Relaxed surfaces of Rb2SnO2S (Cmcm)

Miller indices refer to the conventional cell with roughly a = 11.0 Å, b = 8.7 Å, c = 5.9 Å. A slab's termination, or an adsorbate's site, needn't be the most stable one. Unless it was free, the lattice is the bulk crystal's, which may come from another functional.

A (010) slab (12 O, 12 Rb, 6 S and 6 Sn atoms), relaxed in r2SCAN+rVV10:
36
Lattice="5.8225 0 0 0 10.6729 0 0 0 30.2816" pbc="T T F"
S 4.367 0 8.097
Rb 4.367 3.04 9.381
Rb 4.367 7.633 9.381
Sn 4.367 0 10.423
O 2.94 1.353 11.092
O 5.794 1.353 11.092
O 2.94 9.319 11.092
O 5.794 9.319 11.092
Sn 1.456 0 11.513
S 4.367 5.336 12.114
Rb 1.456 3.334 12.528
Rb 1.456 7.339 12.528
Rb 4.367 1.802 13.706
Rb 4.367 8.871 13.706
S 1.456 0 13.898
Sn 4.367 5.336 14.527
O 0 4.01 15.141
O 2.911 4.01 15.141
O 0 6.663 15.141
O 2.911 6.663 15.141
Sn 1.456 5.336 15.755
S 4.367 0 16.384
Rb 1.456 1.802 16.576
Rb 1.456 8.871 16.576
Rb 4.367 3.334 17.753
Rb 4.367 7.339 17.753
S 1.456 5.336 18.167
Sn 4.367 0 18.769
O 0.029 1.353 19.189
O 2.882 1.353 19.189
O 0.029 9.319 19.189
O 2.882 9.319 19.189
Sn 1.456 0 19.858
Rb 1.456 3.04 20.9
Rb 1.456 7.633 20.9
S 1.456 0 22.185

A (010) slab (20 O, 20 Rb, 10 S and 10 Sn atoms), relaxed in r2SCAN+rVV10 with the first 20 atoms held:
60
Lattice="5.8225 0 0 0 10.6729 0 0 0 38.7852" pbc="T T F"
Sn 1.456 5.336 15.715
S 4.367 0 16.454
Rb 1.456 1.877 16.58
Rb 1.456 8.796 16.58
Rb 4.367 3.459 17.954
Rb 4.367 7.214 17.954
S 1.456 5.336 18.08
Sn 4.367 0 18.819
O 0 1.343 19.393
O 2.911 1.343 19.393
O 0 9.33 19.393
O 2.911 9.33 19.393
Sn 1.456 0 19.966
S 4.367 5.336 20.705
Rb 1.456 3.459 20.831
Rb 1.456 7.214 20.831
Rb 4.367 1.877 22.206
Rb 4.367 8.796 22.206
S 1.456 0 22.332
Sn 4.367 5.336 23.07
S 4.367 0 8.15
Rb 4.367 3.038 9.416
Rb 4.367 7.635 9.416
Sn 4.367 0 10.477
O 2.94 1.351 11.148
O 5.794 1.351 11.148
O 2.94 9.322 11.148
O 5.794 9.322 11.148
Sn 1.456 0 11.573
S 4.367 5.336 12.085
Rb 1.456 3.356 12.522
Rb 1.456 7.317 12.522
Rb 4.367 1.813 13.738
Rb 4.367 8.86 13.738
S 1.456 0 13.964
Sn 4.367 5.336 14.504
O 0.001 4.006 15.1
O 2.911 4.006 15.1
O 0.001 6.667 15.1
O 2.911 6.667 15.1
O -0.001 4.006 23.685
O 2.912 4.006 23.685
O -0.001 6.667 23.685
O 2.912 6.667 23.685
Sn 1.456 5.336 24.281
S 4.367 0 24.821
Rb 1.456 1.813 25.047
Rb 1.456 8.86 25.047
Rb 4.367 3.356 26.263
Rb 4.367 7.317 26.263
S 1.456 5.336 26.701
Sn 4.367 0 27.212
O 0.029 1.351 27.637
O 2.882 1.351 27.637
O 0.029 9.322 27.637
O 2.882 9.322 27.637
Sn 1.456 0 28.308
Rb 1.456 3.038 29.369
Rb 1.456 7.635 29.369
S 1.456 0 30.635
